Relaxed structures: F-43m TiNiSn(100) on Fm-3m NaBr(100)

2 cells of TiNiSn(100) on 2 of NaBr(100), with [001] along [001]; the film is strained by −0.1% and −0.1% in the plane and +0.2% along its normal. The learned potential PET-MAD placed the film on the substrate, for up to three pairs of terminations. DFT then relaxed up to 6 Å on each side of the interface, with the rest of the substrate held and the rest of the film rigid, and the same atoms of each slab alone.

The interface (14 Br, 14 Na, 16 Ni, 16 Sn and 16 Ti atoms), relaxed in r2SCAN+rVV10:
76
Lattice="4.165 4.165 0 -4.165 4.165 0 0 0 56" pbc="T T F"
Br -2.081 6.242 6.664
Br 2.084 6.242 6.664
Na -4.162 4.162 6.793
Na 0.003 4.162 6.793
Na -2.074 2.085 9.654
Br 0 4.162 9.692
Na -2.074 6.25 9.654
Br 0 8.327 9.692
Na 0 0 12.624
Br -2.083 2.083 12.624
Br 2.083 2.083 12.624
Na 0 4.165 12.624
Br 0 0 15.569
Na -2.082 2.082 15.569
Na 2.083 2.083 15.569
Br 0 4.165 15.569
Na 0 0 18.515
Br -2.082 2.082 18.515
Br 2.083 2.083 18.515
Na 0 4.165 18.515
Br 0.011 0.061 21.457
Br 0.011 4.141 21.459
Na -2.022 6.266 21.462
Na 2.044 6.266 21.461
Na 0.021 0.246 24.374
Na 0.021 3.996 24.379
Br -1.913 6.286 24.437
Br 1.955 6.286 24.435
Ni 0.026 6.292 26.204
Sn 0.024 0.163 27.488
Ti -2.126 2.128 27.548
Sn 0.024 4.092 27.489
Ti -1.99 6.293 27.547
Ni -2.059 4.211 29.003
Ni 2.107 4.21 29.003
Ti 0.024 0.036 30.462
Sn -2.054 2.128 30.471
Sn 2.101 2.128 30.471
Ti 0.024 4.22 30.462
Ni 0.023 2.128 31.932
Ni 0.023 6.293 31.932
Sn 0.023 0.045 33.408
Ti -2.059 2.128 33.408
Ti 2.106 2.128 33.408
Sn 0.023 4.21 33.408
Ni -2.059 4.21 34.883
Ni 2.106 4.21 34.883
Ti 0.023 0.045 36.359
Sn -2.059 2.128 36.359
Sn 2.106 2.128 36.359
Ti 0.023 4.21 36.359
Ni 0.023 2.128 37.835
Ni 0.023 6.293 37.835
Sn 0.023 0.045 39.311
Ti -2.059 2.128 39.311
Ti 2.106 2.128 39.311
Sn 0.023 4.21 39.311
Ni -2.059 4.21 40.787
Ni 2.106 4.21 40.787
Ti 0.023 0.045 42.263
Sn -2.059 2.128 42.263
Sn 2.106 2.128 42.263
Ti 0.023 4.21 42.263
Ni 0.023 2.128 43.738
Ni 0.023 6.293 43.738
Sn 0.022 0.047 45.178
Ti -2.06 2.127 45.237
Ti 2.106 2.127 45.236
Sn 0.022 4.208 45.178
Ni -2.061 4.21 46.685
Ni 2.104 4.21 46.685
Ti 0.022 0.178 48.026
Ti 0.022 4.082 48.024
Sn -1.882 6.293 48.282
Sn 1.92 6.296 48.283
Ni 0.019 2.128 49.372

The strained slab of F-43m TiNiSn(100) alone (16 Ni, 16 Sn and 16 Ti atoms), relaxed in r2SCAN+rVV10:
48
Lattice="4.165 4.165 0 -4.165 4.165 0 0 0 38.4" pbc="T T F"
Ni 0.025 6.3 7.651
Sn 0.023 0.222 8.773
Sn 0.023 4.048 8.773
Ti -1.945 6.3 8.973
Ti 1.991 6.3 8.973
Ni -2.06 4.216 10.375
Ni 2.105 4.215 10.375
Ti 0.023 0.037 11.805
Ti 0.023 4.23 11.805
Sn -2.051 2.133 11.851
Sn 2.097 2.133 11.851
Ni 0.023 2.133 13.297
Ni 0.023 6.298 13.297
Sn 0.023 0.051 14.773
Ti -2.059 2.133 14.773
Ti 2.106 2.133 14.773
Sn 0.023 4.216 14.773
Ni -2.059 4.216 16.249
Ni 2.106 4.216 16.249
Ti 0.023 0.051 17.725
Sn -2.059 2.133 17.725
Sn 2.106 2.133 17.725
Ti 0.023 4.216 17.725
Ni 0.023 2.133 19.201
Ni 0.023 6.298 19.201
Sn 0.023 0.051 20.676
Ti -2.059 2.133 20.676
Ti 2.106 2.133 20.676
Sn 0.023 4.216 20.676
Ni -2.059 4.216 22.152
Ni 2.106 4.216 22.152
Ti 0.023 0.051 23.628
Sn -2.059 2.133 23.628
Sn 2.106 2.133 23.628
Ti 0.023 4.216 23.628
Ni 0.023 2.133 25.104
Ni 0.023 6.298 25.104
Sn 0.022 0.052 26.543
Sn 0.022 4.214 26.543
Ti -2.061 2.133 26.603
Ti 2.106 2.133 26.602
Ni -2.062 4.216 28.05
Ni 2.104 4.216 28.051
Ti 0.022 0.183 29.391
Ti 0.022 4.088 29.39
Sn -1.882 6.299 29.648
Sn 1.92 6.301 29.649
Ni 0.019 2.134 30.737
